Relaxed structures from a DFT study of the etch step (*N)2(*NH)GeF + HF(g) + H2O(g) → (*N)2GeF2···*NH2 + H2O(g) (HF adding across the Ge-N back bond (to *NH), with H2O as the proton's relay; Ge in place of the reacting Si atom) on β-Si3N4(0001) with 6.0 NH2 and 6.0 NH per nm²

They can include metastable forms, forms that only their symmetry keeps from distorting, and reference structures, such as a clean host or a free molecule. Many lattices were held, and may come from another functional. Learned potentials proposed many of the starting structures, and made any amorphous part.

A slab (2 F, 1 Ge, 44 H, 68 N and 44 Si atoms), relaxed in r2SCAN+rVV10 with the first 60 atoms held:
159
Lattice="13.1581 0 0 -6.5791 11.3953 0 0 0 25" pbc="T T F"
H 10.907 0.976 6
H 6.859 1.361 6
H 1.971 1.461 6
H 4.328 4.775 6
H 0.28 5.159 6
H 8.55 5.26 6
H -2.251 8.573 6
H 6.859 8.958 6
H 1.971 9.058 6
H 4.546 1.866 6.36
H -0.657 2.727 6.36
H 9.269 3.005 6.359
H -2.033 5.664 6.36
H 5.922 6.525 6.36
H 2.689 6.803 6.359
H 4.546 9.463 6.36
H -0.657 10.323 6.36
H -3.89 10.602 6.359
N 8.772 0 7.197
Si 10.487 0.212 7.197
Si 7.731 1.379 7.197
Si 1.52 2.207 7.197
N -0.203 2.392 7.197
N 4.609 2.426 7.197
N 8.752 2.779 7.197
N 2.193 3.798 7.197
Si 3.908 4.011 7.197
Si 1.152 5.177 7.197
Si 8.099 6.006 7.197
N -1.97 6.225 7.197
N 6.376 6.191 7.197
N 2.173 6.577 7.197
N -4.386 7.597 7.197
Si -2.672 7.809 7.197
Si 7.731 8.975 7.197
Si 1.52 9.804 7.197
N -0.203 9.989 7.197
N 4.609 10.023 7.197
N -4.406 10.375 7.197
N 4.386 0 8.649
N 10.985 1.02 8.649
N 1.97 1.372 8.649
N 6.783 1.406 8.649
Si 5.059 1.591 8.649
Si -1.152 2.42 8.649
Si 9.251 3.586 8.649
N -2.193 3.799 8.649
N 4.406 4.818 8.649
N 0.203 5.205 8.649
N 8.549 5.171 8.649
Si -1.52 5.389 8.649
Si 5.427 6.218 8.649
Si 2.672 7.384 8.649
N 4.386 7.597 8.649
N -2.173 8.617 8.649
N 1.97 8.969 8.649
N 6.782 9.003 8.649
Si 5.059 9.188 8.649
Si -1.152 10.017 8.649
Si -3.908 11.183 8.649
Si 10.495 0.191 10.098
Si 7.743 1.376 10.094
Si 1.513 2.193 10.138
N -0.22 2.404 10.093
N 4.625 2.421 10.09
N 8.758 2.785 10.09
N 2.193 3.788 10.14
Si 3.911 4.001 10.103
Si 1.161 5.177 10.103
Si 8.081 6.014 10.095
N -1.946 6.224 10.091
N 6.359 6.193 10.09
N 2.17 6.589 10.094
N -4.382 7.596 10.125
Si -2.663 7.805 10.104
Si 7.743 8.986 10.099
Si 1.502 9.8 10.102
N -0.22 9.988 10.096
N 4.625 10.01 10.094
N -4.388 10.381 10.097
N 2.202 11.387 10.123
N 6.813 1.39 11.543
Si 5.096 1.603 11.549
Si -1.226 2.434 11.484
Si 9.221 3.616 11.539
N 4.384 4.831 11.543
N 8.518 5.183 11.549
Si -1.499 5.402 11.55
Si 5.411 6.212 11.547
N 6.796 8.988 11.547
Si 5.084 9.173 11.547
N 4.391 0.017 11.649
N 10.994 0.995 11.566
N 1.923 1.343 11.585
N 10.936 3.825 11.608
N 0.222 5.173 11.568
Si 2.664 7.396 11.555
N 4.38 7.599 11.641
N -2.175 8.61 11.557
N 1.949 8.97 11.556
Si -1.169 10.016 11.559
Si -3.91 11.189 11.571
N 4.713 2.542 12.915
N 8.744 2.725 12.916
N 6.414 6.217 12.928
N -2.02 6.261 12.926
N 2.173 6.52 12.942
N -0.161 10.004 12.941
N 4.582 10.036 12.932
N -4.458 10.324 12.934
Si 10.465 0.186 13.024
Si 7.721 1.358 13.015
N -0.292 2.489 12.965
Si 3.938 4.049 13.026
Si 1.175 5.144 13.031
Si 8.104 6.013 13.011
Si -2.686 7.84 13.027
Si 7.714 8.95 13.022
Si 1.53 9.797 13.02
N 8.771 7.591 13.18
N 2.189 11.391 13.163
Ge 1.618 2.068 13.306
N 2.234 3.798 13.262
H -0.409 3.405 13.439
H -0.817 1.895 13.634
H 4.372 1.904 13.635
H -2.424 5.625 13.614
H 2.934 6.483 13.624
H 6.071 6.886 13.619
H 4.172 9.397 13.616
H -0.525 10.648 13.642
H 9.353 2.919 13.702
H -3.885 10.52 13.748
F 2.955 1.145 14.128
N 6.775 1.302 14.45
N 0.115 5.028 14.386
N 4.353 4.966 14.431
N 8.641 5.162 14.429
N -2.233 8.694 14.445
N 6.715 8.848 14.431
N 2.113 8.982 14.423
N 11.043 0.944 14.468
H 8.155 4.299 14.637
H 5.327 5.169 14.603
H -0.561 5.759 14.552
H 1.802 8.037 14.597
H -1.259 8.883 14.627
H 6.063 9.605 14.583
H 6.123 2.04 14.666
F 0.843 1.709 14.922
H 11.864 0.601 14.951
H 10.4 1.369 15.118
H 0.512 4.649 15.235
H 7.21 0.911 15.273
H 3.877 4.659 15.27
H 8.654 5.755 15.251
H -2.753 8.494 15.286
H 7.238 8.658 15.277
H 2.137 9.534 15.269

A slab (2 F, 1 Ge, 44 H, 68 N and 44 Si atoms), relaxed in r2SCAN+rVV10 with the first 60 atoms held:
159
Lattice="13.1581 0 0 -6.5791 11.3953 0 0 0 25" pbc="T T F"
H 10.907 0.976 6
H 6.859 1.361 6
H 1.971 1.461 6
H 4.328 4.775 6
H 0.28 5.159 6
H 8.55 5.26 6
H -2.251 8.573 6
H 6.859 8.958 6
H 1.971 9.058 6
H 4.546 1.866 6.36
H -0.657 2.727 6.36
H 9.269 3.005 6.359
H -2.033 5.664 6.36
H 5.922 6.525 6.36
H 2.689 6.803 6.359
H 4.546 9.463 6.36
H -0.657 10.323 6.36
H -3.89 10.602 6.359
N 8.772 0 7.197
Si 10.487 0.212 7.197
Si 7.731 1.379 7.197
Si 1.52 2.207 7.197
N -0.203 2.392 7.197
N 4.609 2.426 7.197
N 8.752 2.779 7.197
N 2.193 3.798 7.197
Si 3.908 4.011 7.197
Si 1.152 5.177 7.197
Si 8.099 6.006 7.197
N -1.97 6.225 7.197
N 6.376 6.191 7.197
N 2.173 6.577 7.197
N -4.386 7.597 7.197
Si -2.672 7.809 7.197
Si 7.731 8.975 7.197
Si 1.52 9.804 7.197
N -0.203 9.989 7.197
N 4.609 10.023 7.197
N -4.406 10.375 7.197
N 4.386 0 8.649
N 10.985 1.02 8.649
N 1.97 1.372 8.649
N 6.783 1.406 8.649
Si 5.059 1.591 8.649
Si -1.152 2.42 8.649
Si 9.251 3.586 8.649
N -2.193 3.799 8.649
N 4.406 4.818 8.649
N 0.203 5.205 8.649
N 8.549 5.171 8.649
Si -1.52 5.389 8.649
Si 5.427 6.218 8.649
Si 2.672 7.384 8.649
N 4.386 7.597 8.649
N -2.173 8.617 8.649
N 1.97 8.969 8.649
N 6.782 9.003 8.649
Si 5.059 9.188 8.649
Si -1.152 10.017 8.649
Si -3.908 11.183 8.649
Si 10.492 0.191 10.096
Si 7.741 1.376 10.094
Si 1.515 2.194 10.138
N -0.219 2.401 10.093
N 4.625 2.421 10.09
N 8.76 2.784 10.092
N 2.194 3.789 10.136
Si 3.912 4.001 10.101
Si 1.163 5.177 10.101
Si 8.083 6.015 10.095
N -1.947 6.223 10.092
N 6.362 6.197 10.089
N 2.171 6.59 10.095
N -4.382 7.597 10.126
Si -2.664 7.805 10.103
Si 7.741 8.988 10.1
Si 1.5 9.8 10.101
N -0.221 9.988 10.096
N 4.623 10.011 10.095
N -4.391 10.384 10.098
N 2.199 11.387 10.12
N 6.809 1.39 11.543
Si 5.092 1.601 11.549
Si -1.22 2.428 11.486
Si 9.228 3.614 11.539
N 4.392 4.833 11.538
N 8.525 5.183 11.549
Si -1.495 5.401 11.549
Si 5.413 6.217 11.545
N 6.792 8.987 11.548
N 4.389 0.015 11.649
N 10.986 0.998 11.56
N 1.93 1.351 11.588
N 10.945 3.822 11.612
N 0.224 5.174 11.565
Si 2.661 7.399 11.556
N 4.378 7.602 11.646
N -2.174 8.607 11.557
N 1.947 8.971 11.554
Si 5.081 9.178 11.552
Si -1.172 10.016 11.559
Si -3.914 11.194 11.573
N 4.7 2.537 12.916
N 8.748 2.722 12.914
N 6.416 6.214 12.927
N -2.014 6.261 12.927
N 2.162 6.534 12.947
N -0.167 10.001 12.942
N 4.573 10.04 12.94
N -4.457 10.315 12.93
Si 10.454 0.194 13.016
Si 7.718 1.361 13.014
N -0.283 2.456 12.967
Si 3.944 4.057 13.021
Si 1.172 5.15 13.029
Si 8.106 6.01 13.009
Si -2.683 7.838 13.027
Si 7.715 8.943 13.02
Si 1.524 9.798 13.017
N 2.179 11.391 13.15
N 2.244 3.819 13.239
N 8.775 7.586 13.18
Ge 1.628 2.099 13.31
H -0.419 3.356 13.467
H -0.79 1.817 13.622
H 4.354 1.901 13.634
H -2.396 5.623 13.622
H 2.926 6.49 13.625
H 6.077 6.886 13.617
H 4.137 9.4 13.608
H -0.531 10.646 13.643
H 9.238 3.03 13.744
H -3.883 10.509 13.744
F 2.923 1.121 14.124
N 11.076 0.942 14.448
N 0.118 5.007 14.387
N 4.355 4.971 14.429
N 8.621 5.154 14.437
N -2.233 8.691 14.446
N 6.712 8.836 14.425
N 2.111 8.991 14.424
N 6.776 1.314 14.451
H 5.327 5.177 14.609
H -0.544 5.742 14.588
H 1.803 8.044 14.596
H -1.259 8.879 14.631
H 6.038 9.575 14.562
H 6.11 2.041 14.659
H 8.059 4.349 14.689
H 11.761 0.461 15.014
H 10.55 1.6 15.001
F 0.903 1.932 14.983
H 0.514 4.582 15.214
H 8.695 5.77 15.239
H 7.211 0.93 15.277
H 3.871 4.667 15.264
H -2.755 8.492 15.286
H 7.221 8.65 15.279
H 2.117 9.546 15.269
